Relaxed structures: P6/mmm YSi2(10-11) on P6/mmm AlB2(0001)

3 cells of YSi2(10-11) on 8 of AlB2(0001), with [01-1-1] along [5-4-10]; the film is strained by −2.0% and −2.5% in the plane and +2.5% along its normal. The learned potential PET-MAD placed the film on the substrate, for up to three pairs of terminations. DFT then relaxed up to 6 Å on each side of the interface, with the rest of the substrate held and the rest of the film rigid, and the same atoms of each slab alone.

The interface (32 Al, 64 B, 30 Si and 15 Y atoms), relaxed in r2SCAN+rVV10:
141
Lattice="-1.4942 7.7639 0 -7.4708 -2.588 0 0 0 38.4" pbc="T T F"
Al -7.466 -2.579 6.629
Al -5.972 0.009 6.629
Al -2.984 0.009 6.629
Al -7.466 2.597 6.629
Al -4.478 2.597 6.629
Al -1.49 2.597 6.629
Al -5.972 5.185 6.629
Al -2.984 5.185 6.629
B -5.97 -1.722 8.411
B -7.466 -0.859 8.411
B -4.478 -0.859 8.411
B -7.464 0.866 8.411
B -4.476 0.866 8.411
B -1.488 0.866 8.411
B -5.972 1.729 8.411
B -2.983 1.729 8.411
B -5.97 3.454 8.411
B -2.982 3.454 8.411
B -7.466 4.317 8.411
B -4.478 4.317 8.411
B -1.489 4.317 8.411
B -4.476 6.042 8.411
B -1.487 6.042 8.411
B -2.983 6.905 8.411
Al -5.978 0.004 10
Al -2.99 0.004 10
Al -0.001 0.004 10
Al -7.472 2.592 10
Al -4.484 2.592 10
Al -1.495 2.592 10
Al -5.978 5.18 10
Al -2.99 5.18 10
B -5.977 -1.725 11.625
B -7.471 -0.863 11.625
B -4.482 -0.863 11.625
B -7.471 0.863 11.625
B -4.483 0.863 11.625
B -1.494 0.863 11.625
B -5.977 1.725 11.625
B -2.988 1.725 11.625
B -5.977 3.451 11.625
B -2.988 3.451 11.625
B -7.471 4.313 11.625
B -4.482 4.313 11.625
B -1.494 4.313 11.625
B -4.482 6.039 11.625
B -1.494 6.039 11.625
B -2.988 6.901 11.625
Al -5.977 0 13.257
Al -2.988 0 13.257
Al 0 0 13.257
Al -7.471 2.588 13.257
Al -4.483 2.588 13.257
Al -1.494 2.588 13.257
Al -5.977 5.176 13.257
Al -2.988 5.176 13.257
B -7.468 -0.867 14.84
B -5.973 1.721 14.84
B -5.975 -1.729 14.855
B -4.478 -0.867 14.883
B -7.472 0.861 14.855
B -4.48 0.86 14.855
B -1.494 0.859 14.886
B -2.989 1.718 14.886
B -5.976 3.449 14.886
B -2.988 3.45 14.892
B -7.467 4.314 14.885
B -4.478 4.31 14.869
B -1.493 4.311 14.857
B -4.48 6.035 14.898
B -1.495 6.035 14.893
B -2.985 6.896 14.87
Al -5.998 0.006 16.509
Al -2.952 -0.019 16.61
Al -7.497 2.589 16.57
Al -4.494 2.625 16.57
Al -1.512 2.602 16.571
Al -5.948 5.146 16.608
Al -3.01 5.183 16.593
Al -1.537 7.747 16.571
B -6.008 -1.715 17.982
B -7.472 -0.846 17.967
B -4.519 -0.847 17.994
B -4.513 0.876 17.98
B -5.998 1.708 17.965
B -7.463 0.852 18.06
B -3.033 1.721 18.066
B -3.012 3.472 18.137
B -7.494 4.345 18.067
B -4.514 4.303 18.128
B -1.507 4.314 18.074
B -1.531 6.039 18.141
B -3.001 6.924 18.132
B -1.494 0.899 18.157
B -6.013 3.422 18.156
B -4.515 6.05 18.175
Si -2.19 2.264 19.894
Si -7.549 3.325 19.888
Si -4.198 -1.044 19.984
Y -3.079 5.212 20.303
Y -7.144 -1.728 20.418
Y -5.081 1.845 20.423
Si -8.005 1.154 20.866
Si -2.626 0.294 21.14
Si -6.065 4.688 21.139
Si -6.684 0.387 22.598
Si -4.616 3.789 22.677
Si -2.619 7.248 22.677
Y -4.074 -1.119 23.339
Y -2.071 2.323 23.304
Y -7.548 3.188 23.302
Si -6.989 -1.698 23.647
Si -5.031 1.695 23.648
Si -3.007 5.166 23.622
Si -3.701 0.965 25.427
Si -1.709 4.415 25.427
Si -7.188 5.278 25.427
Y -6.609 0.343 25.891
Y -4.617 3.793 25.891
Y -2.624 7.244 25.891
Si -4.034 -1.143 26.351
Si -2.042 2.308 26.351
Si -7.52 3.17 26.351
Si -0.689 1.528 28.093
Si -6.167 2.39 28.093
Si -4.175 5.841 28.093
Y -3.591 0.903 28.557
Y -1.599 4.354 28.557
Y -7.077 5.216 28.557
Si -6.452 0.253 28.97
Si -4.46 3.704 28.97
Si -2.468 7.154 28.97
Si -5.314 -0.403 30.948
Si -3.322 3.047 30.948
Si -1.329 6.498 30.948
Y -0.737 1.553 31.04
Y -6.216 2.416 31.04
Y -4.224 5.866 31.04
Si -3.545 0.877 31.811
Si -1.552 4.328 31.811
Si -7.031 5.191 31.811

The strained slab of P6/mmm YSi2(10-11) alone (30 Si and 15 Y atoms), relaxed in r2SCAN+rVV10:
45
Lattice="-1.4942 7.7639 0 -7.4708 -2.588 0 0 0 25.6" pbc="T T F"
Si -4.093 -1.112 6.913
Si -2.101 2.338 6.913
Si -7.58 3.201 6.913
Y -6.92 -1.781 7.659
Si -2.335 0.173 7.748
Si -7.814 1.036 7.748
Y -4.927 1.669 7.659
Si -5.822 4.486 7.748
Y -2.935 5.12 7.659
Si -6.678 0.379 9.728
Si -4.686 3.83 9.728
Si -2.694 7.28 9.728
Y -4.074 -1.124 10.165
Y -2.082 2.326 10.165
Y -7.56 3.189 10.165
Si -6.971 -1.752 10.561
Si -4.979 1.698 10.561
Si -2.986 5.149 10.561
Si -3.707 0.963 12.342
Si -1.715 4.414 12.342
Si -7.194 5.277 12.342
Y -6.615 0.341 12.806
Y -4.623 3.792 12.806
Y -2.63 7.242 12.806
Si -4.04 -1.145 13.267
Si -2.048 2.306 13.267
Si -7.526 3.169 13.267
Si -0.695 1.526 15.008
Si -6.173 2.389 15.008
Si -4.181 5.839 15.008
Y -3.597 0.901 15.472
Y -1.605 4.352 15.472
Y -7.083 5.215 15.472
Si -6.458 0.252 15.885
Si -4.466 3.702 15.885
Si -2.474 7.153 15.885
Si -5.32 -0.405 17.863
Si -3.328 3.046 17.863
Si -1.335 6.496 17.863
Y -0.743 1.552 17.956
Y -6.222 2.414 17.956
Y -4.229 5.865 17.956
Si -3.551 0.876 18.727
Si -1.558 4.326 18.727
Si -7.037 5.189 18.727

The interface (32 Al, 64 B, 30 Si and 15 Y atoms), relaxed in r2SCAN+rVV10:
141
Lattice="-1.4942 7.7639 0 -7.4708 -2.588 0 0 0 38.4" pbc="T T F"
B -5.963 -1.714 6.598
B -7.458 -0.851 6.598
B -4.47 -0.851 6.598
B -7.457 0.874 6.598
B -4.469 0.874 6.598
B -1.481 0.874 6.598
B -5.964 1.737 6.598
B -2.975 1.737 6.598
B -5.963 3.462 6.598
B -2.975 3.462 6.598
B -7.458 4.325 6.598
B -4.47 4.325 6.598
B -1.481 4.325 6.598
B -4.469 6.05 6.598
B -1.481 6.05 6.598
B -2.975 6.913 6.598
Al -7.459 -2.578 8.103
Al -5.965 0.01 8.103
Al -2.977 0.01 8.103
Al -7.459 2.598 8.103
Al -4.471 2.598 8.103
Al -1.482 2.598 8.103
Al -5.965 5.186 8.103
Al -2.977 5.186 8.103
B -5.968 -1.725 9.847
B -7.463 -0.862 9.848
B -4.474 -0.862 9.848
B -7.462 0.863 9.847
B -4.474 0.863 9.847
B -1.485 0.863 9.847
B -5.968 1.726 9.848
B -2.98 1.726 9.848
B -5.968 3.451 9.847
B -2.98 3.451 9.847
B -7.463 4.314 9.848
B -4.474 4.314 9.848
B -1.486 4.314 9.848
B -4.474 6.039 9.847
B -1.485 6.039 9.847
B -2.98 6.902 9.848
Al -5.977 0 11.447
Al -2.988 0 11.447
Al 0 0 11.447
Al -7.471 2.588 11.447
Al -4.483 2.588 11.447
Al -1.494 2.588 11.447
Al -5.977 5.176 11.447
Al -2.988 5.176 11.447
B -5.977 -1.725 13.079
B -7.471 -0.863 13.079
B -4.482 -0.863 13.079
B -7.471 0.863 13.079
B -4.483 0.863 13.079
B -1.494 0.863 13.079
B -5.977 1.725 13.079
B -2.988 1.725 13.079
B -5.977 3.451 13.079
B -2.988 3.451 13.079
B -7.471 4.313 13.079
B -4.482 4.313 13.079
B -1.494 4.313 13.079
B -4.482 6.039 13.079
B -1.494 6.039 13.079
B -2.988 6.901 13.079
Al -5.968 0 14.721
Al -2.976 -0.014 14.729
Al -7.456 2.579 14.729
Al -1.491 2.583 14.75
Al -5.956 5.161 14.737
Al -1.493 7.751 14.722
Al -4.47 2.591 14.783
Al -2.987 5.158 14.785
B -5.963 -1.738 16.301
B -4.466 -0.883 16.275
B -4.473 0.848 16.327
B -1.481 0.846 16.346
B -7.455 0.851 16.345
B -7.45 4.3 16.276
B -1.482 6.029 16.328
B -7.456 -0.877 16.379
B -5.962 1.712 16.366
B -2.974 1.709 16.376
B -5.961 3.443 16.383
B -2.983 3.442 16.374
B -4.467 4.299 16.423
B -1.478 4.301 16.378
B -4.473 6.02 16.385
B -2.974 6.886 16.367
Al -3.071 -0.06 17.968
Al -5.897 -0.021 17.995
Al -1.475 2.568 18.012
Al -7.464 2.676 17.965
Al -8.915 5.106 17.999
Al -6.126 5.256 18.093
Al -4.424 2.594 18.276
Al -2.972 5.114 18.291
Si -1.52 0.35 19.98
Si -7.07 1.102 19.974
Si -4.945 4.551 20.157
Y -4.41 -0.382 20.706
Y -7.876 3.968 20.706
Y -2.424 3.095 20.799
Si -5.342 2.398 21.104
Si -3.279 5.97 21.107
Si -7.326 -0.973 21.162
Si -5.996 -1.744 22.866
Si -4.019 1.704 22.88
Si -2.016 5.171 22.882
Y -1.426 0.222 23.389
Y -6.908 1.079 23.39
Y -4.907 4.528 23.373
Si -4.335 -0.41 23.794
Si -2.351 3.052 23.821
Si -7.814 3.915 23.793
Si -1.028 2.288 25.555
Si -6.506 3.15 25.555
Si -4.514 6.601 25.555
Y -5.927 -1.785 26.019
Y -3.935 1.666 26.019
Y -1.943 5.116 26.019
Si -1.36 0.18 26.48
Si -6.839 1.043 26.48
Si -4.847 4.493 26.48
Si -5.486 0.263 28.221
Si -3.493 3.713 28.221
Si -1.501 7.164 28.221
Y -0.917 2.226 28.686
Y -6.396 3.089 28.686
Y -4.404 6.539 28.686
Si -5.771 -1.875 29.098
Si -3.778 1.576 29.098
Si -1.786 5.027 29.098
Si -2.64 0.919 31.076
Si -8.119 1.782 31.076
Si -6.126 5.233 31.076
Y -5.534 0.288 31.169
Y -3.542 3.739 31.169
Y -1.55 7.189 31.169
Si -0.871 2.2 31.94
Si -6.35 3.063 31.94
Si -4.357 6.514 31.94
